Relaxed structures from a DFT study of an adlayer of CO on Ni/Si-terminated NiSi(111)

They can include metastable forms and reference structures, such as a clean host or a free molecule. Learned potentials proposed many of the starting structures, and made any amorphous part.

A slab (C10Ni42O10Si48), relaxed in rev-vdW-DF2 with the first 51 atoms held:
110
Lattice="12.2077 0 0 -3.6401 9.4845 0 0 0 25" pbc="T T F"
Si 10.925 0.632 6
Si 5.643 3.794 6
Si 0.36 6.955 6
Ni 10.224 2.833 6.214
Ni 4.942 5.995 6.214
Ni -0.341 9.156 6.214
Si 5.426 0.475 6.349
Si 0.144 3.637 6.349
Si 7.069 6.798 6.349
Si 1.746 1.488 6.425
Si 8.671 4.65 6.425
Si 3.389 7.811 6.425
Ni 3.874 2.291 6.56
Ni -1.409 5.453 6.56
Ni 5.516 8.614 6.56
Si 8.455 1.331 6.774
Si 3.172 4.492 6.774
Si -2.11 7.654 6.774
Ni 6.365 2.25 7.511
Ni 1.083 5.412 7.511
Ni 8.008 8.573 7.511
Ni -0.119 1.743 7.78
Ni 6.806 4.905 7.78
Ni 1.523 8.066 7.78
Si 9.998 2.662 8.517
Si 4.716 5.824 8.517
Si -0.567 8.985 8.517
Ni 2.372 1.702 8.731
Ni 9.297 4.863 8.731
Ni 4.015 8.025 8.731
Si 6.102 0.357 8.942
Si 4.499 2.505 8.866
Si 0.82 3.518 8.942
Si -0.783 5.667 8.866
Si 7.745 6.68 8.942
Si 6.142 8.828 8.866
Ni 8.229 1.16 9.077
Ni 2.947 4.321 9.077
Ni -2.336 7.483 9.077
Si 0.603 0.2 9.291
Si 7.528 3.361 9.291
Si 2.246 6.522 9.291
Ni 10.721 1.119 10.028
Ni 5.438 4.28 10.028
Ni 0.156 7.441 10.028
Ni 4.236 0.612 10.296
Ni -1.046 3.773 10.296
Ni 5.879 6.934 10.296
Si 2.147 1.531 11.033
Si 9.072 4.692 11.033
Si 3.789 7.854 11.033
Ni 8.344 6.883 11.242
Ni 6.695 0.584 11.326
Ni 1.404 3.739 11.28
Si 6.857 8.722 11.339
Si 8.847 1.387 11.355
Si 5.225 2.418 11.43
Si 3.579 4.571 11.375
Si -1.702 7.682 11.403
Si -0.102 5.537 11.523
Ni -3.215 9.482 11.541
Ni 7.33 3.204 11.636
Ni 2.018 6.326 11.588
Si -0.297 2.212 11.843
Si 1.297 8.553 11.846
Si 6.55 5.416 11.886
Ni 3.324 2.627 12.623
Ni 9.78 3.099 12.584
Ni 4.983 8.916 12.61
Ni -0.772 9.48 12.604
Ni -1.999 5.762 12.822
Ni 4.398 6.317 12.754
Ni 7.496 8.827 13.515
Si 8.187 6.643 13.579
Si 6.564 0.281 13.684
Si 1.193 3.5 13.683
Si 0.94 0.369 13.839
Ni 5.978 2.567 13.825
Si 9.607 1.104 13.86
Si 8.011 3.849 13.881
Si 4.278 4.293 13.912
Si 2.49 6.775 13.936
Si -1.074 7.55 13.937
Ni 0.369 5.707 14.067
Si 3.957 1.259 14.248
Ni -0.567 2.039 14.242
Ni 6.268 5.359 14.305
Si 5.726 7.603 14.28
Ni 1.047 8.553 14.291
Si -1.443 4.211 14.351
C 8.179 0.104 14.587
C 2.83 3.257 14.562
C -2.208 8.493 15.236
O 3.139 2.177 15.447
O 4.896 8.539 15.474
C 6.299 2.354 15.564
C 9.245 4.129 15.562
C 2.986 6.439 15.726
C 0.305 5.546 15.849
C -0.471 1.931 16.033
C 6.267 5.468 16.099
C 0.994 8.671 16.081
O -2.384 8.421 16.418
O 6.436 2.194 16.697
O 8.969 4.176 16.716
O 3.258 6.246 16.826
O 0.304 5.402 16.994
O -0.373 1.861 17.172
O 6.252 5.555 17.242
O 1.021 8.758 17.225

A slab (C10Ni42O10Si48), relaxed in rev-vdW-DF2 with the first 51 atoms held:
110
Lattice="12.2077 0 0 -3.6401 9.4845 0 0 0 25" pbc="T T F"
Si 10.925 0.632 6
Si 5.643 3.794 6
Si 0.36 6.955 6
Ni 10.224 2.833 6.214
Ni 4.942 5.995 6.214
Ni -0.341 9.156 6.214
Si 5.426 0.475 6.349
Si 0.144 3.637 6.349
Si 7.069 6.798 6.349
Si 1.746 1.488 6.425
Si 8.671 4.65 6.425
Si 3.389 7.811 6.425
Ni 3.874 2.291 6.56
Ni -1.409 5.453 6.56
Ni 5.516 8.614 6.56
Si 8.455 1.331 6.774
Si 3.172 4.492 6.774
Si -2.11 7.654 6.774
Ni 6.365 2.25 7.511
Ni 1.083 5.412 7.511
Ni 8.008 8.573 7.511
Ni -0.119 1.743 7.78
Ni 6.806 4.905 7.78
Ni 1.523 8.066 7.78
Si 9.998 2.662 8.517
Si 4.716 5.824 8.517
Si -0.567 8.985 8.517
Ni 2.372 1.702 8.731
Ni 9.297 4.863 8.731
Ni 4.015 8.025 8.731
Si 6.102 0.357 8.942
Si 4.499 2.505 8.866
Si 0.82 3.518 8.942
Si -0.783 5.667 8.866
Si 7.745 6.68 8.942
Si 6.142 8.828 8.866
Ni 8.229 1.16 9.077
Ni 2.947 4.321 9.077
Ni -2.336 7.483 9.077
Si 0.603 0.2 9.291
Si 7.528 3.361 9.291
Si 2.246 6.522 9.291
Ni 10.721 1.119 10.028
Ni 5.438 4.28 10.028
Ni 0.156 7.441 10.028
Ni 4.236 0.612 10.296
Ni -1.046 3.773 10.296
Ni 5.879 6.934 10.296
Si 2.147 1.531 11.033
Si 9.072 4.692 11.033
Si 3.789 7.854 11.033
Ni 8.344 6.883 11.242
Ni 6.695 0.584 11.326
Ni 1.404 3.74 11.28
Si 6.857 8.722 11.339
Si 8.847 1.388 11.355
Si 5.224 2.418 11.43
Si 3.579 4.571 11.375
Si -1.702 7.683 11.403
Si -0.102 5.536 11.525
Ni -3.215 9.483 11.542
Ni 7.33 3.205 11.636
Ni 2.019 6.327 11.585
Si -0.297 2.213 11.843
Si 1.296 8.553 11.846
Si 6.549 5.417 11.886
Ni 3.323 2.628 12.623
Ni 9.78 3.1 12.585
Ni 4.983 8.916 12.61
Ni -0.772 9.481 12.604
Ni -1.999 5.764 12.822
Ni 4.397 6.317 12.755
Ni 7.496 8.828 13.516
Si 8.187 6.644 13.579
Si 6.564 0.281 13.684
Si 1.192 3.505 13.683
Si 0.94 0.373 13.838
Ni 5.977 2.567 13.825
Si 9.606 1.105 13.861
Si 8.01 3.85 13.88
Si 4.277 4.293 13.912
Si 2.487 6.772 13.937
Si -1.076 7.553 13.938
Ni 0.365 5.71 14.074
Si 3.956 1.26 14.249
Ni -0.569 2.042 14.242
Ni 6.267 5.361 14.304
Si 5.726 7.604 14.279
Ni 1.047 8.553 14.291
Si -1.444 4.214 14.352
C 8.178 0.104 14.587
C 2.83 3.257 14.562
C -2.208 8.5 15.235
O 3.137 2.178 15.447
O 4.896 8.539 15.474
C 6.302 2.358 15.564
C 9.242 4.136 15.562
C 2.987 6.438 15.727
C 0.296 5.556 15.856
C -0.478 1.943 16.034
C 6.265 5.47 16.098
C 1.004 8.676 16.081
O -2.382 8.431 16.418
O 6.443 2.202 16.697
O 8.965 4.191 16.715
O 3.258 6.238 16.826
O 0.295 5.417 17.001
O -0.384 1.88 17.174
O 6.246 5.559 17.241
O 1.039 8.766 17.224

A slab (C12Ni42O12Si48), relaxed in rev-vdW-DF2 with the first 51 atoms held:
114
Lattice="12.2077 0 0 -3.6401 9.4845 0 0 0 25" pbc="T T F"
Si 10.925 0.632 6
Si 5.643 3.794 6
Si 0.36 6.955 6
Ni 10.224 2.833 6.214
Ni 4.942 5.995 6.214
Ni -0.341 9.156 6.214
Si 5.426 0.475 6.349
Si 0.144 3.637 6.349
Si 7.069 6.798 6.349
Si 1.746 1.488 6.425
Si 8.671 4.65 6.425
Si 3.389 7.811 6.425
Ni 3.874 2.291 6.56
Ni -1.409 5.453 6.56
Ni 5.516 8.614 6.56
Si 8.455 1.331 6.774
Si 3.172 4.492 6.774
Si -2.11 7.654 6.774
Ni 6.365 2.25 7.511
Ni 1.083 5.412 7.511
Ni 8.008 8.573 7.511
Ni -0.119 1.743 7.78
Ni 6.806 4.905 7.78
Ni 1.523 8.066 7.78
Si 9.998 2.662 8.517
Si 4.716 5.824 8.517
Si -0.567 8.985 8.517
Ni 2.372 1.702 8.731
Ni 9.297 4.863 8.731
Ni 4.015 8.025 8.731
Si 6.102 0.357 8.942
Si 4.499 2.505 8.866
Si 0.82 3.518 8.942
Si -0.783 5.667 8.866
Si 7.745 6.68 8.942
Si 6.142 8.828 8.866
Ni 8.229 1.16 9.077
Ni 2.947 4.321 9.077
Ni -2.336 7.483 9.077
Si 0.603 0.2 9.291
Si 7.528 3.361 9.291
Si 2.246 6.522 9.291
Ni 10.721 1.119 10.028
Ni 5.438 4.28 10.028
Ni 0.156 7.441 10.028
Ni 4.236 0.612 10.296
Ni -1.046 3.773 10.296
Ni 5.879 6.934 10.296
Si 2.147 1.531 11.033
Si 9.072 4.692 11.033
Si 3.789 7.854 11.033
Ni 6.699 0.576 11.261
Ni 1.417 3.737 11.261
Ni 8.342 6.899 11.261
Si 8.856 1.397 11.36
Si 5.199 2.41 11.427
Si 3.573 4.559 11.36
Si -0.084 5.572 11.427
Si -1.71 7.72 11.36
Si 6.841 8.733 11.427
Ni 0.369 0.021 11.611
Ni 7.294 3.182 11.611
Ni 2.012 6.344 11.611
Si -0.344 2.228 11.87
Si 6.581 5.389 11.87
Si 1.298 8.55 11.87
Ni 3.333 2.656 12.626
Ni 9.713 3.108 12.625
Ni -1.949 5.818 12.626
Ni 4.43 6.269 12.625
Ni 4.976 8.979 12.626
Ni -0.852 9.431 12.625
Si 6.453 0.405 13.591
Si 1.171 3.567 13.591
Si 8.095 6.729 13.591
Ni 5.744 2.617 13.835
Ni 0.461 5.779 13.836
Ni 7.386 8.941 13.836
Si 0.924 0.462 13.898
Si 7.849 3.622 13.898
Si 2.567 6.784 13.898
Si 9.436 1.341 14.216
Si 4.153 4.503 14.216
Si -1.13 7.664 14.215
Si 3.806 1.236 14.257
Ni -0.581 2.232 14.272
Si -1.477 4.397 14.257
Ni 6.344 5.393 14.272
Si 5.448 7.559 14.257
Ni 1.061 8.554 14.272
C 8.029 0.086 14.494
C 2.747 3.247 14.494
C 9.672 6.409 14.494
O 2.974 2.198 15.426
O 9.899 5.36 15.426
O 4.617 8.521 15.426
C 5.798 2.455 15.612
C 8.741 2.592 15.582
C 0.514 5.618 15.612
C 3.457 5.753 15.582
C 7.439 8.779 15.613
C -1.828 8.917 15.579
C 1.313 8.619 16.05
C -0.328 2.299 16.05
C 6.597 5.459 16.05
O 8.686 2.829 16.736
O 3.4 5.989 16.736
O -1.885 9.153 16.733
O 5.839 2.318 16.755
O 0.553 5.483 16.755
O 7.478 8.643 16.756
O -0.121 2.362 17.174
O 6.804 5.521 17.174
O 1.52 8.679 17.174

A slab (C12Ni42O12Si48), relaxed in rev-vdW-DF2 with the first 51 atoms held:
114
Lattice="12.2077 0 0 -3.6401 9.4845 0 0 0 25" pbc="T T F"
Si 10.925 0.632 6
Si 5.643 3.794 6
Si 0.36 6.955 6
Ni 10.224 2.833 6.214
Ni 4.942 5.995 6.214
Ni -0.341 9.156 6.214
Si 5.426 0.475 6.349
Si 0.144 3.637 6.349
Si 7.069 6.798 6.349
Si 1.746 1.488 6.425
Si 8.671 4.65 6.425
Si 3.389 7.811 6.425
Ni 3.874 2.291 6.56
Ni -1.409 5.453 6.56
Ni 5.516 8.614 6.56
Si 8.455 1.331 6.774
Si 3.172 4.492 6.774
Si -2.11 7.654 6.774
Ni 6.365 2.25 7.511
Ni 1.083 5.412 7.511
Ni 8.008 8.573 7.511
Ni -0.119 1.743 7.78
Ni 6.806 4.905 7.78
Ni 1.523 8.066 7.78
Si 9.998 2.662 8.517
Si 4.716 5.824 8.517
Si -0.567 8.985 8.517
Ni 2.372 1.702 8.731
Ni 9.297 4.863 8.731
Ni 4.015 8.025 8.731
Si 6.102 0.357 8.942
Si 4.499 2.505 8.866
Si 0.82 3.518 8.942
Si -0.783 5.667 8.866
Si 7.745 6.68 8.942
Si 6.142 8.828 8.866
Ni 8.229 1.16 9.077
Ni 2.947 4.321 9.077
Ni -2.336 7.483 9.077
Si 0.603 0.2 9.291
Si 7.528 3.361 9.291
Si 2.246 6.522 9.291
Ni 10.721 1.119 10.028
Ni 5.438 4.28 10.028
Ni 0.156 7.441 10.028
Ni 4.236 0.612 10.296
Ni -1.046 3.773 10.296
Ni 5.879 6.934 10.296
Si 2.147 1.531 11.033
Si 9.072 4.692 11.033
Si 3.789 7.854 11.033
Ni 6.71 0.567 11.184
Ni 1.427 3.728 11.184
Ni 8.352 6.89 11.184
Si 8.836 1.391 11.351
Si 3.554 4.553 11.351
Si -1.729 7.714 11.351
Si 5.212 2.385 11.507
Si -0.071 5.546 11.507
Si 6.854 8.708 11.507
Ni 0.383 0.033 11.647
Ni 7.308 3.194 11.647
Ni 2.025 6.356 11.647
Si -0.307 2.247 11.846
Si 6.618 5.408 11.846
Si 1.336 8.57 11.846
Ni 9.762 3.142 12.552
Ni 4.479 6.303 12.553
Ni -0.803 9.464 12.552
Ni 3.291 2.665 12.723
Ni -1.992 5.826 12.723
Ni 4.933 8.988 12.723
Si 6.551 0.354 13.506
Si 1.269 3.516 13.506
Si 8.194 6.677 13.506
Si 9.564 1.205 13.828
Si 4.281 4.367 13.828
Si -1.002 7.528 13.828
Ni 5.751 2.569 14.043
Ni 0.469 5.73 14.043
Ni 7.394 8.892 14.043
Si 1.077 0.434 14.068
Si 8.002 3.596 14.068
Si 2.72 6.758 14.069
Si 3.868 1.141 14.236
Ni -0.542 2.13 14.197
Si -1.415 4.302 14.235
Ni 6.384 5.291 14.197
Si 5.511 7.464 14.236
Ni 1.101 8.452 14.197
C 8.442 1.907 15.239
C 3.16 5.069 15.239
C -2.123 8.23 15.239
C 2.476 1.274 15.549
C 9.401 4.435 15.549
C 4.119 7.597 15.549
C 5.565 2.497 15.835
C 0.283 5.659 15.835
C 7.208 8.821 15.835
C -0.586 2.286 15.994
C 6.34 5.447 15.994
C 1.057 8.609 15.994
O 8.295 1.669 16.399
O 3.013 4.831 16.399
O -2.27 7.992 16.399
O 2.238 1.557 16.671
O 9.164 4.72 16.671
O 3.881 7.882 16.671
O 5.462 2.437 16.977
O 0.179 5.599 16.977
O 7.104 8.761 16.977
O -0.653 2.4 17.133
O 6.272 5.561 17.133
O 0.99 8.723 17.133

A slab (C12Ni42O12Si48), relaxed in rev-vdW-DF2 with the first 51 atoms held:
114
Lattice="12.2077 0 0 -3.6401 9.4845 0 0 0 25" pbc="T T F"
Si 10.925 0.632 6
Si 5.643 3.794 6
Si 0.36 6.955 6
Ni 10.224 2.833 6.214
Ni 4.942 5.995 6.214
Ni -0.341 9.156 6.214
Si 5.426 0.475 6.349
Si 0.144 3.637 6.349
Si 7.069 6.798 6.349
Si 1.746 1.488 6.425
Si 8.671 4.65 6.425
Si 3.389 7.811 6.425
Ni 3.874 2.291 6.56
Ni -1.409 5.453 6.56
Ni 5.516 8.614 6.56
Si 8.455 1.331 6.774
Si 3.172 4.492 6.774
Si -2.11 7.654 6.774
Ni 6.365 2.25 7.511
Ni 1.083 5.412 7.511
Ni 8.008 8.573 7.511
Ni -0.119 1.743 7.78
Ni 6.806 4.905 7.78
Ni 1.523 8.066 7.78
Si 9.998 2.662 8.517
Si 4.716 5.824 8.517
Si -0.567 8.985 8.517
Ni 2.372 1.702 8.731
Ni 9.297 4.863 8.731
Ni 4.015 8.025 8.731
Si 6.102 0.357 8.942
Si 4.499 2.505 8.866
Si 0.82 3.518 8.942
Si -0.783 5.667 8.866
Si 7.745 6.68 8.942
Si 6.142 8.828 8.866
Ni 8.229 1.16 9.077
Ni 2.947 4.321 9.077
Ni -2.336 7.483 9.077
Si 0.603 0.2 9.291
Si 7.528 3.361 9.291
Si 2.246 6.522 9.291
Ni 10.721 1.119 10.028
Ni 5.438 4.28 10.028
Ni 0.156 7.441 10.028
Ni 4.236 0.612 10.296
Ni -1.046 3.773 10.296
Ni 5.879 6.934 10.296
Si 2.147 1.531 11.033
Si 9.072 4.692 11.033
Si 3.789 7.854 11.033
Ni 6.681 0.55 11.259
Ni 1.415 3.759 11.264
Si 3.56 4.563 11.323
Ni 8.332 6.887 11.265
Si 8.832 1.349 11.379
Si -0.083 5.587 11.432
Si -1.718 7.721 11.357
Si 5.177 2.405 11.452
Si 6.824 8.717 11.456
Ni 0.356 0.013 11.624
Ni 7.298 3.144 11.599
Ni 2.014 6.4 11.634
Si 6.617 5.349 11.848
Si -0.319 2.241 11.853
Si 1.264 8.595 11.935
Ni 9.766 3.138 12.544
Ni 4.541 6.215 12.549
Ni -1.947 5.829 12.638
Ni -0.919 9.446 12.633
Ni 3.312 2.705 12.652
Ni 4.932 8.895 12.745
Si 6.461 0.36 13.626
Si 1.158 3.609 13.593
Si 8.081 6.668 13.598
Si 2.608 6.767 13.82
Si 0.887 0.497 13.924
Si 9.536 1.217 13.856
Ni 5.724 2.548 13.879
Si 7.853 3.509 13.864
Ni 0.47 5.853 13.862
Ni 7.339 8.896 13.948
Ni -0.589 2.256 14.245
Si -1.46 4.385 14.237
Si -1.22 7.643 14.229
Si 3.699 1.293 14.296
Si 4.049 4.708 14.331
Ni 6.361 5.24 14.269
Si 5.625 7.419 14.295
Ni 0.816 8.633 14.327
C 3.623 8.299 14.387
C 2.739 3.337 14.523
C 9.636 6.351 14.523
C 8.536 2.196 15.217
O 9.897 5.278 15.43
O 2.922 2.285 15.471
O 4.499 8.011 15.467
C 0.598 5.644 15.626
C -1.976 8.972 15.551
C 5.656 2.473 15.662
C 7.328 8.828 15.745
C -0.472 2.322 16.035
C 6.789 5.272 16.012
C 3.79 5.336 16.102
C 1.147 8.659 16.088
O 8.51 2.15 16.415
O -1.996 9.181 16.717
O 5.693 2.38 16.809
O 0.688 5.48 16.763
O 7.301 8.732 16.89
O 7.104 5.347 17.112
O -0.33 2.406 17.169
O 3.597 5.535 17.218
O 1.342 8.684 17.218

A slab (C12Ni42O12Si48), relaxed in rev-vdW-DF2 with the first 51 atoms held:
114
Lattice="12.2077 0 0 -3.6401 9.4845 0 0 0 25" pbc="T T F"
Si 10.925 0.632 6
Si 5.643 3.794 6
Si 0.36 6.955 6
Ni 10.224 2.833 6.214
Ni 4.942 5.995 6.214
Ni -0.341 9.156 6.214
Si 5.426 0.475 6.349
Si 0.144 3.637 6.349
Si 7.069 6.798 6.349
Si 1.746 1.488 6.425
Si 8.671 4.65 6.425
Si 3.389 7.811 6.425
Ni 3.874 2.291 6.56
Ni -1.409 5.453 6.56
Ni 5.516 8.614 6.56
Si 8.455 1.331 6.774
Si 3.172 4.492 6.774
Si -2.11 7.654 6.774
Ni 6.365 2.25 7.511
Ni 1.083 5.412 7.511
Ni 8.008 8.573 7.511
Ni -0.119 1.743 7.78
Ni 6.806 4.905 7.78
Ni 1.523 8.066 7.78
Si 9.998 2.662 8.517
Si 4.716 5.824 8.517
Si -0.567 8.985 8.517
Ni 2.372 1.702 8.731
Ni 9.297 4.863 8.731
Ni 4.015 8.025 8.731
Si 6.102 0.357 8.942
Si 4.499 2.505 8.866
Si 0.82 3.518 8.942
Si -0.783 5.667 8.866
Si 7.745 6.68 8.942
Si 6.142 8.828 8.866
Ni 8.229 1.16 9.077
Ni 2.947 4.321 9.077
Ni -2.336 7.483 9.077
Si 0.603 0.2 9.291
Si 7.528 3.361 9.291
Si 2.246 6.522 9.291
Ni 10.721 1.119 10.028
Ni 5.438 4.28 10.028
Ni 0.156 7.441 10.028
Ni 4.236 0.612 10.296
Ni -1.046 3.773 10.296
Ni 5.879 6.934 10.296
Si 2.147 1.531 11.033
Si 9.072 4.692 11.033
Si 3.789 7.854 11.033
Ni 6.703 0.568 11.284
Ni 1.42 3.73 11.284
Ni 8.345 6.891 11.284
Si 8.847 1.359 11.355
Si 3.564 4.521 11.355
Si -1.718 7.682 11.355
Si 5.214 2.386 11.475
Si -0.069 5.547 11.475
Si 6.856 8.709 11.475
Ni 0.383 0.013 11.619
Ni 7.308 3.175 11.619
Ni 2.026 6.336 11.619
Si -0.327 2.23 11.841
Si 6.598 5.392 11.841
Si 1.315 8.553 11.841
Ni 9.763 3.135 12.539
Ni 4.48 6.296 12.54
Ni -0.802 9.458 12.54
Ni 3.318 2.596 12.682
Ni -1.964 5.758 12.682
Ni 4.961 8.919 12.682
Si 6.581 0.329 13.652
Si 1.298 3.49 13.652
Si 8.223 6.652 13.652
Si 9.477 1.266 13.842
Si 4.194 4.428 13.842
Si -1.088 7.589 13.842
Si 1.001 0.55 13.891
Si 7.926 3.712 13.891
Si 2.644 6.873 13.891
Ni 5.696 2.644 14.019
Ni 0.413 5.806 14.019
Ni 7.338 8.967 14.019
Ni -0.608 2.18 14.216
Ni 6.317 5.341 14.216
Ni 1.035 8.503 14.216
Si 3.798 1.153 14.29
Si -1.484 4.314 14.29
Si 5.441 7.476 14.29
C 7.927 0.977 15.033
C 2.644 4.138 15.033
C -2.638 7.299 15.033
C 2.279 0.961 15.518
C 9.204 4.122 15.518
C 3.922 7.285 15.518
C 5.581 2.543 15.819
C 0.298 5.704 15.819
C 7.223 8.865 15.819
C -0.608 2.312 16.02
C 6.318 5.474 16.02
C 1.035 8.635 16.02
O 7.91 0.834 16.229
O 2.627 3.995 16.229
O -2.656 7.157 16.229
O 2.015 0.98 16.672
O 8.941 4.141 16.672
O 3.658 7.304 16.672
O 5.511 2.522 16.963
O 0.229 5.683 16.963
O 7.153 8.844 16.963
O -0.63 2.436 17.158
O 6.296 5.599 17.158
O 1.013 8.76 17.158

A slab (C13Ni42O13Si48), relaxed in rev-vdW-DF2 with the first 51 atoms held:
116
Lattice="12.2077 0 0 -3.6401 9.4845 0 0 0 25" pbc="T T F"
Si 10.925 0.632 6
Si 5.643 3.794 6
Si 0.36 6.955 6
Ni 10.224 2.833 6.214
Ni 4.942 5.995 6.214
Ni -0.341 9.156 6.214
Si 5.426 0.475 6.349
Si 0.144 3.637 6.349
Si 7.069 6.798 6.349
Si 1.746 1.488 6.425
Si 8.671 4.65 6.425
Si 3.389 7.811 6.425
Ni 3.874 2.291 6.56
Ni -1.409 5.453 6.56
Ni 5.516 8.614 6.56
Si 8.455 1.331 6.774
Si 3.172 4.492 6.774
Si -2.11 7.654 6.774
Ni 6.365 2.25 7.511
Ni 1.083 5.412 7.511
Ni 8.008 8.573 7.511
Ni -0.119 1.743 7.78
Ni 6.806 4.905 7.78
Ni 1.523 8.066 7.78
Si 9.998 2.662 8.517
Si 4.716 5.824 8.517
Si -0.567 8.985 8.517
Ni 2.372 1.702 8.731
Ni 9.297 4.863 8.731
Ni 4.015 8.025 8.731
Si 6.102 0.357 8.942
Si 4.499 2.505 8.866
Si 0.82 3.518 8.942
Si -0.783 5.667 8.866
Si 7.745 6.68 8.942
Si 6.142 8.828 8.866
Ni 8.229 1.16 9.077
Ni 2.947 4.321 9.077
Ni -2.336 7.483 9.077
Si 0.603 0.2 9.291
Si 7.528 3.361 9.291
Si 2.246 6.522 9.291
Ni 10.721 1.119 10.028
Ni 5.438 4.28 10.028
Ni 0.156 7.441 10.028
Ni 4.236 0.612 10.296
Ni -1.046 3.773 10.296
Ni 5.879 6.934 10.296
Si 2.147 1.531 11.033
Si 9.072 4.692 11.033
Si 3.789 7.854 11.033
Ni 1.408 3.725 11.193
Ni 8.351 6.862 11.225
Ni 6.695 0.578 11.298
Si 8.847 1.356 11.348
Si 3.541 4.549 11.33
Si -1.72 7.669 11.374
Si 5.185 2.403 11.462
Si 6.897 8.698 11.459
Ni 0.408 0.016 11.633
Ni 7.299 3.167 11.626
Si -0.096 5.529 11.575
Ni 2.018 6.347 11.621
Si -0.311 2.236 11.836
Si 6.592 5.39 11.83
Si 1.327 8.548 11.853
Ni 9.777 3.127 12.518
Ni 4.455 6.282 12.545
Ni -0.786 9.449 12.54
Ni 4.997 8.901 12.629
Ni 3.279 2.676 12.701
Ni -2.037 5.814 12.829
Si 1.225 3.537 13.514
Si 6.665 0.257 13.672
Si 9.525 1.214 13.79
Si 4.22 4.367 13.817
Si 8.245 6.617 13.823
Si 1.025 0.479 13.932
Ni 5.793 2.617 13.941
Si 7.949 3.71 13.855
Si -1.049 7.569 13.924
Si 2.643 6.715 14.045
Ni 7.351 8.879 14.013
Si 3.914 1.148 14.178
Ni -0.567 2.109 14.195
Ni 6.292 5.298 14.195
Ni 0.337 5.704 14.163
Si 5.456 7.46 14.232
Ni 1.11 8.47 14.23
Si -1.519 4.24 14.334
C 7.997 0.971 15.019
C 3.07 5.037 15.22
C -2.006 8.628 15.285
C 9.165 3.847 15.52
C 4.062 7.484 15.548
C 2.752 1.565 15.595
C 5.706 2.486 15.74
C 8.605 6.419 15.695
C 7.146 8.892 15.801
C -0.526 2.229 15.995
C 6.094 5.344 15.989
C 0.189 5.663 15.962
C 1.086 8.615 16.031
O 8.021 0.883 16.219
O 2.913 4.806 16.381
O -2.024 8.62 16.486
O 2.455 1.91 16.664
O 8.915 3.606 16.657
O 3.825 7.65 16.691
O 8.785 6.413 16.83
O 5.615 2.397 16.881
O 7.052 8.861 16.945
O -0.486 2.333 17.136
O 5.962 5.393 17.127
O 0.085 5.626 17.104
O 1.05 8.748 17.168

A slab (C13Ni42O13Si48), relaxed in rev-vdW-DF2 with the first 51 atoms held:
116
Lattice="12.2077 0 0 -3.6401 9.4845 0 0 0 25" pbc="T T F"
Si 10.925 0.632 6
Si 5.643 3.794 6
Si 0.36 6.955 6
Ni 10.224 2.833 6.214
Ni 4.942 5.995 6.214
Ni -0.341 9.156 6.214
Si 5.426 0.475 6.349
Si 0.144 3.637 6.349
Si 7.069 6.798 6.349
Si 1.746 1.488 6.425
Si 8.671 4.65 6.425
Si 3.389 7.811 6.425
Ni 3.874 2.291 6.56
Ni -1.409 5.453 6.56
Ni 5.516 8.614 6.56
Si 8.455 1.331 6.774
Si 3.172 4.492 6.774
Si -2.11 7.654 6.774
Ni 6.365 2.25 7.511
Ni 1.083 5.412 7.511
Ni 8.008 8.573 7.511
Ni -0.119 1.743 7.78
Ni 6.806 4.905 7.78
Ni 1.523 8.066 7.78
Si 9.998 2.662 8.517
Si 4.716 5.824 8.517
Si -0.567 8.985 8.517
Ni 2.372 1.702 8.731
Ni 9.297 4.863 8.731
Ni 4.015 8.025 8.731
Si 6.102 0.357 8.942
Si 4.499 2.505 8.866
Si 0.82 3.518 8.942
Si -0.783 5.667 8.866
Si 7.745 6.68 8.942
Si 6.142 8.828 8.866
Ni 8.229 1.16 9.077
Ni 2.947 4.321 9.077
Ni -2.336 7.483 9.077
Si 0.603 0.2 9.291
Si 7.528 3.361 9.291
Si 2.246 6.522 9.291
Ni 10.721 1.119 10.028
Ni 5.438 4.28 10.028
Ni 0.156 7.441 10.028
Ni 4.236 0.612 10.296
Ni -1.046 3.773 10.296
Ni 5.879 6.934 10.296
Si 2.147 1.531 11.033
Si 9.072 4.692 11.033
Si 3.789 7.854 11.033
Ni 1.408 3.725 11.193
Ni 8.351 6.862 11.225
Ni 6.695 0.578 11.298
Si 8.847 1.355 11.348
Si 3.541 4.549 11.33
Si -1.72 7.669 11.374
Si 5.185 2.403 11.462
Si 6.897 8.698 11.459
Ni 0.408 0.016 11.633
Ni 7.299 3.167 11.626
Si -0.096 5.529 11.575
Ni 2.017 6.347 11.621
Si -0.311 2.237 11.836
Si 6.592 5.39 11.83
Si 1.327 8.548 11.853
Ni 9.777 3.127 12.518
Ni 4.455 6.282 12.545
Ni -0.786 9.449 12.54
Ni 4.997 8.901 12.629
Ni 3.279 2.676 12.701
Ni -2.038 5.815 12.829
Si 1.225 3.538 13.514
Si 6.665 0.257 13.672
Si 9.525 1.215 13.79
Si 4.219 4.367 13.817
Si 8.244 6.617 13.822
Si 1.025 0.48 13.932
Ni 5.793 2.617 13.941
Si 7.948 3.709 13.855
Si -1.05 7.569 13.924
Si 2.643 6.716 14.046
Ni 7.35 8.879 14.013
Si 3.914 1.147 14.177
Ni -0.567 2.11 14.195
Ni 6.291 5.297 14.195
Ni 0.335 5.705 14.164
Si 5.456 7.459 14.232
Ni 1.11 8.47 14.23
Si -1.521 4.24 14.335
C 7.997 0.972 15.019
C 3.068 5.037 15.219
C -2.008 8.627 15.284
C 9.164 3.847 15.521
C 4.062 7.483 15.548
C 2.75 1.563 15.594
C 5.705 2.484 15.74
C 8.601 6.419 15.695
C 7.146 8.896 15.801
C -0.524 2.233 15.995
C 6.09 5.341 15.989
C 0.186 5.665 15.963
C 1.085 8.614 16.031
O 8.021 0.883 16.219
O 2.908 4.805 16.381
O -2.027 8.619 16.486
O 2.454 1.907 16.663
O 8.913 3.607 16.657
O 3.825 7.649 16.692
O 8.779 6.413 16.83
O 5.616 2.392 16.881
O 7.052 8.867 16.946
O -0.482 2.342 17.135
O 5.957 5.388 17.127
O 0.078 5.628 17.105
O 1.049 8.745 17.168
